Relaxed crystal structures

Bi2Ge2O7 (Fd-3m), relaxed in r2SCAN:
{"group": "Fd-3m", "origin": 2, "cell": {"a": 10.159}, "sites": [["Bi", "16d", 0.5, 0.5, 0.5], ["Ge", "16c", 0, 0, 0], ["O", "48f", 0.3208, 0.125, 0.125], ["O", "8b", 0.375, 0.375, 0.375]]}

Bi2Sn2O7 (P41212), relaxed in r2SCAN:
{"group": "P4_12_12", "cell": {"a": 7.535, "c": 10.729}, "sites": [["Bi", "8b", 0.2474, 0.0293, 0.1438], ["Sn", "8b", 0.2507, -0.0021, 0.6195], ["O", "4a", 0.2713, 0.2713, 0], ["O", "4a", 0.5546, 0.5546, 0], ["O", "4a", 0.9568, 0.9568, 0], ["O", "8b", 0.2392, 0.244, 0.7029], ["O", "8b", 0.4482, 0.0376, 0.4889]]}

BiRhTeO6 (P-31c), relaxed in r2SCAN:
{"group": "P-31c", "cell": {"a": 5.24, "c": 9.945}, "sites": [["Bi", "2b", 0, 0, 0], ["Rh", "2c", "1/3", "2/3", 0.25], ["Te", "2d", "2/3", "1/3", 0.25], ["O", "12i", 0.3706, 0.012, 0.1414]]}

Li3Bi3Te2O12 (Ia-3d), relaxed in PBEsol:
{"group": "Ia-3d", "cell": {"a": 12.573}, "sites": [["Bi", "24c", 0.125, 0, 0.25], ["Te", "16a", 0, 0, 0], ["Li", "24d", 0.375, 0, 0.25], ["O", "96h", -0.0293, 0.0508, 0.1434]]}

BiAlTeO6 (Pna21), relaxed in r2SCAN:
{"group": "Pna2_1", "cell": {"a": 10.622, "b": 5.347, "c": 7.414}, "sites": [["Bi", "4a", 0.4556, 0.0638, 0.25], ["Al", "4a", 0.3584, 0.5505, 0.5032], ["Te", "4a", 0.3578, 0.5519, -0.003], ["O", "4a", 0.2896, 0.8676, 0.4483], ["O", "4a", 0.2831, 0.8647, 0.0542], ["O", "4a", 0.5244, 0.7261, 0.4663], ["O", "4a", 0.5222, 0.7208, 0.032], ["O", "4a", 0.6254, 0.3484, 0.2494], ["O", "4a", 0.3559, 0.4511, 0.2488]]}
